Relaxed surfaces of Ba2WO5 (Pnma)

Miller indices refer to the conventional cell with roughly a = 7.4 Å, b = 5.8 Å, c = 11.6 Å. A slab's termination, or an adsorbate's site, needn't be the most stable one. Unless it was free, the lattice is the bulk crystal's, which may come from another functional.

A (100) slab (16 Ba, 40 O and 8 W atoms), relaxed in r2SCAN:
64
Lattice="5.7362 0 0 0 11.5354 0 0 0 31.7275" pbc="T T F"
O 0.015 1.439 8.003
O 2.853 1.439 8.003
Ba 4.302 10.756 8.043
O 1.434 10.585 8.233
W 1.434 0.838 8.917
Ba 4.302 2.554 10.053
O 1.434 2.065 10.295
O 2.93 11.423 10.255
O 5.674 11.423 10.255
O 4.302 9.132 10.402
Ba 1.434 9.184 10.438
W 4.302 10.738 11.545
O 0.014 4.481 11.615
O 2.854 4.481 11.615
O 1.434 6.839 11.944
Ba 4.302 6.837 11.897
O 4.302 0.968 12.302
W 1.434 5.008 12.603
O 2.927 10.105 12.614
O 5.677 10.105 12.614
Ba 1.434 0.905 12.704
Ba 4.302 3.285 13.81
O 1.434 3.562 13.775
O 2.881 5.809 14.019
O 5.723 5.809 14.019
Ba 1.434 8.225 14.192
O 4.302 8.046 14.309
O 0.064 1.276 15.257
O 2.804 1.276 15.257
Ba 4.302 10.548 15.348
W 4.302 6.503 15.373
O 1.434 10.453 15.683
O 4.302 4.686 16.044
W 1.434 0.735 16.354
Ba 1.434 4.781 16.38
O 2.932 7.044 16.471
O 5.672 7.044 16.471
O 1.434 2.279 17.419
Ba 4.302 2.457 17.535
O 0.013 0.041 17.709
O 2.855 0.041 17.709
Ba 1.434 9.053 17.918
O 4.302 9.329 17.952
Ba 4.302 6.672 19.023
O 0.059 4.337 19.113
O 2.809 4.337 19.113
W 4.302 10.776 19.124
O 1.434 6.736 19.426
Ba 1.434 1.069 19.83
O 4.302 1.071 19.783
O 2.882 10.249 20.112
O 5.722 10.249 20.112
W 1.434 4.97 20.183
O 1.434 3.364 21.325
Ba 4.302 3.416 21.29
O 4.302 7.833 21.432
O 0.062 5.655 21.473
O 2.806 5.655 21.473
Ba 1.434 8.322 21.675
W 4.302 6.606 22.81
O 4.302 4.817 23.494
Ba 1.434 4.988 23.684
O 2.883 7.207 23.725
O 5.722 7.207 23.725
